Relaxed structures: F-43m NbFeSb(100) on Cmc21 Sr2Nb2O7(010)

4 cells of NbFeSb(100) on 3 of Sr2Nb2O7(010), with [010] along [001]; the film is strained by +0.5% and −3.3% in the plane and +0.9% along its normal. The learned potential PET-MAD placed the film on the substrate, for up to three pairs of terminations. DFT then relaxed up to 6 Å on each side of the interface, with the rest of the substrate held and the rest of the film rigid, and the same atoms of each slab alone.

The interface (32 Fe, 56 Nb, 84 O, 32 Sb and 24 Sr atoms), relaxed in r2SCAN+rVV10:
228
Lattice="0 5.7132 0 -11.8827 0 0 0 0 64" pbc="T T F"
O -11.88 1.044 7.464
O -7.919 1.044 7.464
O -3.958 1.044 7.464
O -11.88 3.892 7.842
O -7.919 3.892 7.842
O -3.958 3.892 7.842
Sr -9.9 2.408 8.153
Sr -5.94 2.408 8.153
Sr -1.979 2.408 8.153
Nb -11.878 5.456 8.736
Nb -7.917 5.456 8.736
Nb -3.956 5.456 8.736
O -9.9 5.666 9.118
O -5.94 5.666 9.118
O -1.979 5.666 9.118
O -11.881 1.749 10.145
O -7.92 1.749 10.145
O -3.959 1.749 10.145
O -11.881 4.607 10.69
O -7.92 4.607 10.69
O -3.959 4.607 10.69
Nb -11.871 2.877 11.6
Nb -7.91 2.877 11.6
Nb -3.949 2.877 11.6
Sr -9.897 0.021 11.752
Sr -5.936 0.021 11.752
Sr -1.975 0.021 11.752
O -9.901 2.993 11.835
O -5.94 2.993 11.835
O -1.979 2.993 11.835
O -7.922 1.424 12.941
O -3.961 1.424 12.941
O 0 1.424 12.941
O -7.922 4.28 13.357
O -3.961 4.28 13.357
O 0 4.28 13.357
O -9.902 0.142 14.452
O -5.941 0.142 14.452
O -1.98 0.142 14.452
Sr -9.902 2.875 14.527
Sr -5.941 2.875 14.527
Sr -1.98 2.875 14.527
Nb -7.922 0.006 14.703
Nb -3.961 0.006 14.703
Nb 0 0.006 14.703
O -7.922 1.74 15.621
O -3.961 1.74 15.621
O 0 1.74 15.621
O -7.922 4.558 16.124
O -3.961 4.558 16.124
O 0 4.558 16.124
O -9.902 2.883 17.176
O -5.941 2.883 17.176
O -1.98 2.883 17.176
Nb -7.922 2.689 17.479
Nb -3.961 2.689 17.479
Nb 0 2.689 17.479
O -7.922 1.18 18.49
O -3.961 1.18 18.49
O 0 1.18 18.49
Sr -9.902 5.352 18.646
Sr -5.941 5.352 18.646
Sr -1.98 5.352 18.646
O -7.922 3.9 18.892
O -3.961 3.9 18.892
O 0 3.9 18.892
O -9.902 1.043 20.733
O -5.941 1.043 20.733
O -1.98 1.043 20.733
Sr -7.922 2.495 20.978
Sr -3.961 2.495 20.978
Sr 0 2.495 20.978
O -9.902 4.036 21.134
O -5.941 4.036 21.134
O -1.98 4.036 21.134
Nb -9.902 5.546 22.146
Nb -5.941 5.546 22.146
Nb -1.98 5.546 22.146
O -7.922 0.026 22.448
O -3.961 0.026 22.448
O 0 0.026 22.448
O -9.902 1.701 23.501
O -5.941 1.701 23.501
O -1.98 1.701 23.501
O -9.902 4.597 24.003
O -5.941 4.597 24.003
O -1.98 4.597 24.003
Nb -9.902 2.863 24.921
Nb -5.941 2.863 24.921
Nb -1.98 2.863 24.921
Sr -7.922 0.018 25.098
Sr -3.961 0.018 25.098
Sr 0 0.018 25.098
O -7.922 2.998 25.172
O -3.961 2.998 25.172
O 0 2.998 25.172
O -9.902 1.424 26.267
O -5.941 1.424 26.267
O -1.98 1.424 26.267
O -9.902 4.28 26.683
O -5.941 4.28 26.683
O -1.98 4.28 26.683
O -7.923 0.155 27.833
Sr -3.945 2.994 27.817
O -3.963 0.034 27.936
Nb -9.896 0.095 27.893
Nb -5.965 0.133 27.906
Nb -1.965 0.118 27.929
O -11.881 0.174 27.863
Sr -7.912 2.979 27.867
Sr -0.023 2.958 27.861
O -9.879 1.712 29.011
O -5.858 1.792 29.021
O -2.087 1.771 28.991
O -9.899 4.526 29.416
O -1.821 4.645 29.516
O -6.091 4.694 29.53
O -0.003 2.62 30.399
O -7.949 2.811 30.512
O -3.934 3.259 30.5
Sr -3.989 0.098 30.722
Nb -9.898 2.903 30.691
Nb -5.925 3.021 30.729
Nb -1.934 2.947 30.837
Sr -0.028 0.104 31.021
Sr -7.93 0.059 31.217
O -2.18 1.348 31.695
O -5.808 1.368 31.725
O -10.24 4.256 31.961
O -9.88 1.485 32.115
O -1.348 4.036 32.285
O -6.425 4.076 32.342
Fe -11.137 2.949 33.143
Fe -5.234 2.496 33.207
Nb -9.727 1.406 34.329
Nb -6.703 4.105 34.406
Sb -3.769 4.191 34.393
Nb -0.831 4.245 34.379
Nb -3.764 1.29 34.474
Sb -0.794 1.349 34.458
Sb -6.819 1.204 34.553
Sb -9.645 4.302 34.585
Fe -8.218 2.768 35.935
Fe -2.26 2.813 35.933
Fe -5.24 5.591 35.986
Fe -11.178 5.683 35.958
Sb -9.692 1.36 37.426
Sb -3.746 1.356 37.437
Nb -0.783 1.368 37.44
Sb -6.733 4.187 37.442
Nb -3.743 4.213 37.424
Sb -0.778 4.226 37.421
Nb -6.72 1.335 37.472
Nb -9.704 4.215 37.482
Fe -11.179 2.78 38.932
Fe -5.238 2.78 38.932
Fe -8.208 5.637 38.932
Fe -2.267 5.637 38.932
Nb -9.694 1.352 40.422
Sb -6.723 1.352 40.422
Nb -3.752 1.352 40.422
Sb -0.782 1.352 40.422
Sb -9.694 4.209 40.422
Nb -6.723 4.209 40.422
Sb -3.752 4.209 40.422
Nb -0.782 4.209 40.422
Fe -8.208 2.78 41.913
Fe -2.267 2.78 41.913
Fe -11.179 5.637 41.913
Fe -5.238 5.637 41.913
Sb -9.694 1.352 43.404
Nb -6.723 1.352 43.404
Sb -3.752 1.352 43.404
Nb -0.782 1.352 43.404
Nb -9.694 4.209 43.404
Sb -6.723 4.209 43.404
Nb -3.752 4.209 43.404
Sb -0.782 4.209 43.404
Fe -11.179 2.78 44.895
Fe -5.238 2.78 44.895
Fe -8.208 5.637 44.895
Fe -2.267 5.637 44.895
Nb -9.694 1.352 46.386
Sb -6.723 1.352 46.386
Nb -3.752 1.352 46.386
Sb -0.782 1.352 46.386
Sb -9.694 4.209 46.386
Nb -6.723 4.209 46.386
Sb -3.752 4.209 46.386
Nb -0.782 4.209 46.386
Fe -8.208 2.78 47.877
Fe -2.267 2.78 47.877
Fe -11.179 5.637 47.877
Fe -5.238 5.637 47.877
Sb -9.694 1.352 49.368
Nb -6.723 1.352 49.368
Sb -3.752 1.352 49.368
Nb -0.782 1.352 49.368
Nb -9.694 4.209 49.368
Sb -6.723 4.209 49.368
Nb -3.752 4.209 49.368
Sb -0.782 4.209 49.368
Fe -11.179 2.78 50.859
Fe -5.238 2.78 50.859
Fe -8.208 5.637 50.859
Fe -2.267 5.637 50.859
Sb -6.724 1.35 52.304
Sb -0.783 1.35 52.304
Sb -9.698 4.216 52.306
Sb -3.757 4.216 52.306
Nb -9.7 1.359 52.395
Nb -3.758 1.359 52.395
Nb -6.722 4.208 52.397
Nb -0.781 4.208 52.397
Fe -8.209 2.783 53.805
Fe -2.268 2.783 53.805
Fe -11.182 5.641 53.83
Fe -5.241 5.641 53.83
Nb -6.884 1.221 55.178
Nb -0.943 1.221 55.178
Nb -9.545 4.346 55.182
Nb -3.603 4.346 55.182
Sb -9.865 1.526 55.523
Sb -3.924 1.526 55.523
Sb -6.559 4.048 55.525
Sb -0.618 4.048 55.525
Fe -8.214 5.639 56.543
Fe -2.272 5.639 56.543

The strained slab of F-43m NbFeSb(100) alone (32 Fe, 32 Nb and 32 Sb atoms), relaxed in r2SCAN+rVV10:
96
Lattice="0 5.7132 0 -11.8827 0 0 0 0 38.4" pbc="T T F"
Fe -11.125 2.71 7.594
Fe -5.183 2.71 7.594
Sb -6.815 1.135 8.621
Sb -0.874 1.135 8.621
Sb -9.494 4.286 8.621
Sb -3.553 4.286 8.621
Nb -9.781 1.384 8.879
Nb -3.84 1.384 8.879
Nb -6.528 4.037 8.88
Nb -0.587 4.037 8.88
Fe -8.155 2.711 10.264
Fe -2.213 2.711 10.264
Fe -11.126 5.567 10.286
Fe -5.184 5.567 10.286
Nb -6.666 1.287 11.704
Nb -0.725 1.287 11.704
Nb -9.643 4.134 11.704
Nb -3.702 4.134 11.704
Sb -9.63 1.279 11.784
Sb -3.689 1.279 11.784
Sb -6.679 4.141 11.785
Sb -0.738 4.141 11.785
Fe -11.126 2.71 13.236
Fe -5.184 2.71 13.236
Fe -8.155 5.567 13.236
Fe -2.214 5.567 13.236
Nb -9.64 1.282 14.727
Sb -6.67 1.282 14.727
Nb -3.699 1.282 14.727
Sb -0.728 1.282 14.727
Sb -9.64 4.138 14.727
Nb -6.67 4.138 14.727
Sb -3.699 4.138 14.727
Nb -0.728 4.138 14.727
Fe -8.155 2.71 16.218
Fe -2.214 2.71 16.218
Fe -11.126 5.567 16.218
Fe -5.184 5.567 16.218
Sb -9.64 1.282 17.709
Nb -6.67 1.282 17.709
Sb -3.699 1.282 17.709
Nb -0.728 1.282 17.709
Nb -9.64 4.138 17.709
Sb -6.67 4.138 17.709
Nb -3.699 4.138 17.709
Sb -0.728 4.138 17.709
Fe -11.126 2.71 19.2
Fe -5.184 2.71 19.2
Fe -8.155 5.567 19.2
Fe -2.214 5.567 19.2
Nb -9.64 1.282 20.691
Sb -6.67 1.282 20.691
Nb -3.699 1.282 20.691
Sb -0.728 1.282 20.691
Sb -9.64 4.138 20.691
Nb -6.67 4.138 20.691
Sb -3.699 4.138 20.691
Nb -0.728 4.138 20.691
Fe -8.155 2.71 22.181
Fe -2.214 2.71 22.181
Fe -11.126 5.567 22.181
Fe -5.184 5.567 22.181
Sb -9.64 1.282 23.672
Nb -6.67 1.282 23.672
Sb -3.699 1.282 23.672
Nb -0.728 1.282 23.672
Nb -9.64 4.138 23.672
Sb -6.67 4.138 23.672
Nb -3.699 4.138 23.672
Sb -0.728 4.138 23.672
Fe -11.126 2.71 25.163
Fe -5.184 2.71 25.163
Fe -8.155 5.567 25.163
Fe -2.214 5.567 25.163
Sb -6.671 1.279 26.608
Sb -0.729 1.279 26.608
Sb -9.645 4.146 26.61
Sb -3.703 4.146 26.61
Nb -9.646 1.289 26.7
Nb -3.705 1.289 26.7
Nb -6.669 4.138 26.702
Nb -0.727 4.138 26.702
Fe -8.156 2.712 28.11
Fe -2.215 2.712 28.11
Fe -11.129 5.571 28.135
Fe -5.188 5.571 28.135
Nb -6.831 1.15 29.482
Nb -0.89 1.15 29.482
Nb -9.491 4.275 29.487
Nb -3.55 4.275 29.487
Sb -9.812 1.456 29.828
Sb -3.871 1.456 29.828
Sb -6.505 3.977 29.83
Sb -0.564 3.977 29.83
Fe -8.16 5.569 30.847
Fe -2.219 5.569 30.847
